Relaxed structures: amorphous Fe66B17C9Cr8

A learned potential made each cell by melting and quenching, and DFT then relaxed it at 0 K.

A cell of the glass, with its volume free (B16C9Cr8Fe64), relaxed in r2SCAN:
97
Lattice="9.9585 0 0 0 9.9585 0 0 0 9.9585" pbc="T T T"
Fe 0.215 6.287 0.051
Fe 7.143 9.915 0.295
Fe 2.765 0.524 0.947
B 3.017 8.234 0.856
B 1.085 1.986 0.985
Cr 0.864 8.658 0.99
Fe 4.911 9.172 1.042
Fe 8.301 4.859 1.131
Fe 4.531 6.784 1.208
Cr 4.675 2.647 1.321
Fe 2.703 4.639 1.274
Fe 9.342 0.8 1.44
C 5.808 0.983 1.547
B 8.584 8.84 1.527
C 0.61 5.188 1.661
Fe 7.487 2.409 1.885
Fe 5.965 4.648 1.877
Fe 6.904 7.397 1.861
Fe 1.972 6.775 2.106
Fe 0.057 3.333 2.155
Fe 9.351 6.792 2.307
B 1.123 0.5 2.397
Fe 2.218 2.297 2.772
B 3.748 5.782 2.752
Cr 6.992 0.044 2.85
Fe 2.587 8.98 2.892
Fe 4.297 0.739 3.079
B 7.603 5.986 3.27
Fe 9.628 8.96 3.352
Fe 3.767 3.922 3.492
Cr 5.013 8.252 3.484
Fe 5.79 2.571 3.649
Fe 8.32 4.077 3.639
Fe 1.264 5.014 3.579
Fe 9.401 1.464 3.674
Fe 5.568 5.962 3.781
C 7.448 1.571 3.934
B 0.468 3.201 4.201
Fe 1.814 0.715 4.508
Fe 7.356 7.852 4.504
Fe 9.394 6.421 4.642
Fe 3.273 6.321 4.699
Fe 1.313 7.975 4.85
Fe 3.912 1.972 5.101
B 0.066 9.778 5.202
Fe 5.722 0.051 5.286
Fe 3.505 9.003 5.256
Fe 8.059 0.279 5.392
Fe 7.306 2.839 5.442
Fe 7.299 5.505 5.435
Fe 2.174 3.838 5.479
Fe 4.965 4.274 5.529
B 1.442 5.907 5.642
Fe 0.086 1.978 5.887
Fe 9.682 4.385 5.903
Fe 5.194 7.291 6.106
B 2.164 1.871 6.269
Fe 9.184 8.062 6.408
B 7.108 8.718 6.414
C 7.915 4.244 6.729
Cr 1.133 0.053 6.955
Fe 2.373 7.594 6.955
Fe 3.586 0.546 7.082
Fe 5.772 1.866 7.094
Fe 3.403 5.449 7.091
C 4.112 8.645 7.245
Fe 3.512 3.036 7.443
Fe 8.211 2.529 7.561
Fe 6.163 4.275 7.559
Fe 0.876 5.69 7.658
Fe 7.168 7.054 7.699
C 9.86 1.418 7.835
Fe 0.972 3.07 7.821
C 5.317 5.924 7.809
Fe 8.414 0.045 7.892
Fe 5.896 9.375 7.981
C 9.193 6.832 8.169
Fe 8.605 4.942 8.439
Fe 0.502 8.235 8.564
B 6.901 1.25 8.704
B 2.389 4.494 8.74
Cr 4.559 7.367 8.689
C 2.82 0.968 8.86
B 4.906 2.989 8.899
Fe 2.796 9.032 8.913
Fe 0.879 0.738 9.342
Fe 4.832 1.06 9.379
Cr 4.36 4.86 9.412
Fe 2.463 6.603 9.472
Cr 9.04 2.439 9.747
Fe 6.743 3.224 9.681
Fe 6.494 5.857 9.722
Fe 2.764 2.648 9.754
Fe 8.264 7.613 9.793
B 6.224 8.014 9.751
B 9.167 9.46 9.834
Fe 0.752 4.063 9.94

A cell of the glass, with its volume free (B18C9Cr8Fe68), relaxed in r2SCAN:
103
Lattice="10.1737 0 0 0 10.1737 0 0 0 10.1737" pbc="T T T"
Fe 10.072 0.044 0.047
B 2.504 4.811 0.08
Fe 2.963 2.415 0.164
Fe 8.712 2.385 0.248
Fe 6.965 0.442 0.323
Fe 5.76 2.454 0.395
Fe 6.274 6.538 0.353
Fe 3.572 6.623 0.428
B 1.969 0.616 0.521
Fe 4.708 4.559 0.457
Fe 9.183 6.222 0.747
Fe 0.755 3.957 0.764
C 9.078 4.282 0.963
Fe 5.468 8.738 1.241
Fe 4.084 0.696 1.526
Fe 1.302 6.952 1.516
C 4.097 2.92 1.559
Fe 7.235 4.403 1.618
B 7.258 2.3 1.839
Fe 9.576 8.672 1.76
B 7.494 9.187 1.821
Cr 0.888 1.631 2.036
Cr 2.902 4.522 2.101
Fe 8.666 0.835 2.241
Fe 7.564 7.224 2.29
Fe 2.064 9.642 2.314
Fe 3.59 7.873 2.537
Fe 9.307 3.277 2.613
C 1.298 3.487 2.586
Fe 5.271 5.947 2.569
C 9.576 6.939 2.636
Fe 6.305 0.655 2.732
Fe 5.436 3.189 2.808
Fe 2.996 2.229 3.032
Fe 0.421 5.311 3.136
B 0.184 10.114 3.159
Fe 5.861 8.552 3.621
Fe 2.506 6.237 3.827
Fe 0.717 8.111 3.77
Fe 4.067 0.073 3.926
Fe 7.417 2.694 3.941
C 6.667 6.725 3.936
Cr 8.356 9.217 3.979
Fe 9.666 1.535 4.425
Fe 8.667 6.624 4.373
C 7.789 0.873 4.462
Cr 4.086 4.359 4.461
Fe 1.716 0.44 4.613
Fe 1.458 3.338 4.57
Fe 6.695 4.895 4.662
Fe 4.79 6.766 4.821
Fe 9.282 4.248 4.94
B 3.298 2.03 5.038
C 1.184 5.199 5.005
Fe 6.049 0.513 5.245
Fe 2.822 8.365 5.264
B 4.97 8.927 5.597
Fe 5.5 2.779 5.702
Fe 0.411 6.753 5.757
Fe 6.918 7.633 5.816
B 0.746 8.793 5.916
B 10.094 2.698 6.122
Fe 2.805 5.851 6.115
B 9.181 8.279 6.082
Fe 8.01 10.009 6.247
Fe 8.048 2.282 6.307
Fe 10.13 0.51 6.549
Fe 1.725 1.965 6.561
Fe 3.34 3.553 6.616
Cr 3.894 0.59 6.666
Fe 5.372 5.152 6.836
B 1.905 9.742 6.788
Fe 8.061 4.794 6.894
Fe 0.76 4.63 6.972
Fe 4.438 7.466 7.067
B 6.52 3.43 7.385
B 8.06 8.488 7.608
Fe 6.072 9.285 7.61
Fe 1.91 7.559 7.685
Fe 6.267 1.442 7.868
Fe 9.231 6.707 7.922
Fe 6.699 6.884 8.096
Fe 10.167 8.924 8.107
B 3.157 9.182 8.079
C 3.151 2.058 8.153
Fe 9.906 2.35 8.217
B 7.904 2.905 8.371
Fe 3.211 5.411 8.382
Fe 8.333 0.509 8.496
Fe 4.674 3.198 8.466
Cr 1.896 0.686 8.605
Fe 1.779 3.501 8.702
B 5.046 5.972 8.926
Fe 6.704 4.522 9.106
Cr 4.382 0.523 9.234
Fe 9.163 4.528 9.157
Fe 4.683 8.168 9.247
Fe 1.074 6.088 9.35
C 7.938 6.161 9.405
Cr 8.067 8.299 9.844
B 0.098 7.972 10.026
B 0.838 1.953 10.091
Fe 2.168 8.694 10.085

A cell of the glass, with its volume free (B16C9Cr8Fe64), relaxed in r2SCAN:
97
Lattice="9.9762 0 0 0 9.9762 0 0 0 9.9762" pbc="T T T"
Cr 6.019 3.186 0.014
Cr 0.238 1.64 0.11
Fe 6.438 5.487 0.15
Fe 5.348 7.72 0.127
Fe 8.505 0.192 0.326
C 7.838 4.236 0.462
Fe 3.956 5.728 0.73
Fe 7.628 7.873 0.8
Fe 5.998 0.347 0.902
Fe 9.858 4.279 0.864
Fe 0.002 6.834 1.142
Fe 4.001 2.575 1.238
Fe 7.981 2.359 1.273
C 4.534 8.978 1.478
Fe 2.056 0.445 1.789
C 9.818 2.583 1.79
Fe 2.673 8.014 1.818
B 6.175 6.416 1.895
Fe 9.923 9 1.86
Fe 1.769 2.79 1.957
C 3.308 4.306 1.995
Fe 1.665 5.349 2.044
Fe 7.725 4.864 2.309
Fe 5.29 4.425 2.437
Fe 5.976 2.156 2.551
Cr 5.626 8.26 2.791
Fe 7.58 9.893 2.754
B 9.642 5.647 2.888
Fe 8.209 7.263 2.929
Cr 4.142 0.458 2.991
Fe 9.81 1.099 3.005
Fe 0.007 3.682 3.365
Cr 3.578 6.12 3.446
Fe 0.665 7.371 3.663
Fe 3.27 3.288 3.757
C 2.792 7.852 3.751
B 9.194 9.012 3.841
B 1.594 1.836 3.938
Fe 7.829 2.67 3.894
Fe 6.138 6.178 3.968
Fe 1.756 9.457 4.034
B 6.03 9.781 4.296
B 4.743 4.684 4.465
Fe 1.179 5.29 4.589
B 9.763 2.251 4.686
Fe 5.471 1.734 4.837
Cr 8.631 5.616 4.855
Cr 7.224 8.183 4.952
Fe 8.271 0.556 5.095
Fe 4.318 8.633 5.1
B 3.126 5.022 5.2
Fe 3.107 1.169 5.328
Fe 6.598 4.137 5.268
Fe 2.445 7.166 5.574
Fe 1.629 3.288 5.671
B 7.192 2.073 5.848
C 6.928 6.32 5.776
B 0.27 6.707 5.819
Fe 9.82 8.698 5.823
Fe 0.756 1.059 5.862
Fe 4.332 3.534 6.119
Fe 4.767 6.064 6.094
B 1.849 9.248 6.13
Fe 8.849 3.191 6.237
Fe 6.082 0.117 6.485
B 4.576 1.501 6.735
B 7.927 9.05 6.826
Fe 8.437 7.006 7.001
Fe 0.009 5.138 7.132
Fe 2.433 5.07 7.236
Fe 6.043 7.684 7.188
Fe 6.273 2.671 7.459
Fe 6.982 5.066 7.47
Fe 3.233 9.81 7.456
Fe 8.471 1.017 7.576
Fe 3.006 2.431 7.634
Fe 1.211 7.633 7.561
Fe 0.897 0.198 7.963
Fe 0.653 2.785 7.974
Fe 3.694 7.248 8.171
B 4.938 9.05 8.223
Fe 4.452 4.625 8.506
C 5.495 6.298 8.575
Fe 6.913 9.34 8.737
Fe 4.986 1.122 8.766
Fe 8.376 3.298 8.778
B 7.055 6.995 8.829
Fe 9.178 8.426 8.771
C 0.471 4.535 8.947
B 7.099 1.495 9.273
C 4.086 2.835 9.314
Cr 8.826 5.832 9.255
Fe 1.657 6.174 9.454
Fe 2.512 1.386 9.623
Fe 2.241 3.82 9.688
Fe 1.43 8.78 9.799
Fe 3.684 9.417 9.871

A cell of the glass, with its volume free (B18C9Cr8Fe68), relaxed in r2SCAN:
103
Lattice="10.1604 0 0 0 10.1604 0 0 0 10.1604" pbc="T T T"
Fe 2.867 2.107 0.117
Fe 6.803 2.757 0.123
Fe 0.341 3.981 0.066
Fe 0.636 1.323 0.182
C 8.404 4.054 0.165
B 4.927 1.666 0.48
C 2.551 6.149 0.533
Fe 8.58 0.079 0.657
Fe 6.813 5.238 0.668
Fe 4.535 6.096 1.013
B 6.304 7.329 1.012
Fe 4.747 3.583 1.137
Fe 0.582 8.988 1.167
Fe 2.786 7.936 1.295
Fe 4.258 10.087 1.256
B 2.08 0.48 1.489
Fe 8.911 2.404 1.526
Fe 8.563 7.454 1.488
Fe 2.479 4.415 1.575
Fe 0.745 6.215 1.578
Cr 8.878 4.878 1.946
Fe 6.747 9.2 2.011
C 0.451 4.145 2.077
Fe 1.313 2.471 2.243
Fe 6.112 1.459 2.293
Fe 3.596 1.826 2.436
B 9.031 9.239 2.457
B 5.09 4.931 2.645
Fe 6.978 3.732 2.697
Fe 6.764 6.34 2.792
Fe 4.841 7.933 2.862
Fe 0.479 0.398 3.037
Cr 2.952 6.267 3.123
Fe 2.796 9.5 3.094
Fe 8.244 0.803 3.324
B 5.04 3.245 3.264
B 9.131 6.403 3.343
Fe 0.467 7.896 3.271
B 4.832 10.124 3.275
Fe 0.678 5.054 3.811
Fe 3.085 3.763 3.868
Fe 9.366 2.995 3.983
Fe 8.134 8.134 3.955
C 1.453 9.21 4.334
Fe 1.421 2.179 4.633
Fe 7.893 5.134 4.591
Cr 4.538 1.674 4.656
Cr 6.694 2.622 4.749
Fe 6.332 10.008 4.735
C 9.853 1.158 4.754
Fe 5.248 5.045 4.777
B 4.108 6.99 4.781
Fe 6.148 7.381 5.01
Fe 4.248 9.055 5.231
Fe 2.087 7.637 5.254
Fe 10.011 9.417 5.271
C 1.185 5.914 5.522
Fe 9.609 6.708 5.453
Fe 2.992 5.38 5.581
Cr 2.378 0.262 5.697
Fe 8.178 1.159 5.746
Fe 0.897 4.007 6.122
B 6.629 4.115 6.331
Fe 7.933 8.731 6.255
B 5.302 2.938 6.366
Fe 3.318 3.01 6.437
Fe 8.673 3.646 6.437
C 1.706 2.09 6.639
C 6.753 0.208 6.695
Cr 0.066 1.256 6.805
Fe 7.176 6.191 6.781
Fe 4.236 7.062 6.816
Fe 4.828 0.733 7.022
C 9.787 9.517 7.151
B 9.126 5.604 7.381
Fe 5.843 8.726 7.443
Fe 6.848 2.118 7.524
Fe 4.928 4.722 7.467
B 2.86 4.787 7.506
Fe 1.202 6.094 7.506
Fe 1.756 8.56 7.453
Fe 9.435 7.68 7.791
Fe 2.592 0.942 8.023
B 3.835 9.126 8.033
Fe 8.109 0.046 8.146
B 9.899 4.298 8.16
Fe 1.512 3.163 8.353
Fe 7.433 4.363 8.47
Fe 4.745 2.574 8.716
Cr 5.938 6.499 8.9
Fe 8.997 2.279 8.976
Fe 3.363 7.018 8.985
Fe 0.131 9.73 8.962
B 4.307 0.407 9.221
B 5.355 4.446 9.529
Fe 3.182 4.603 9.47
Fe 9.03 5.954 9.537
Fe 1.082 7.274 9.616
Fe 7.416 8.267 9.552
Cr 2.484 9.51 9.739
Fe 6.365 0.443 9.782
B 9.411 8.117 9.882
Fe 5.005 8.492 9.985
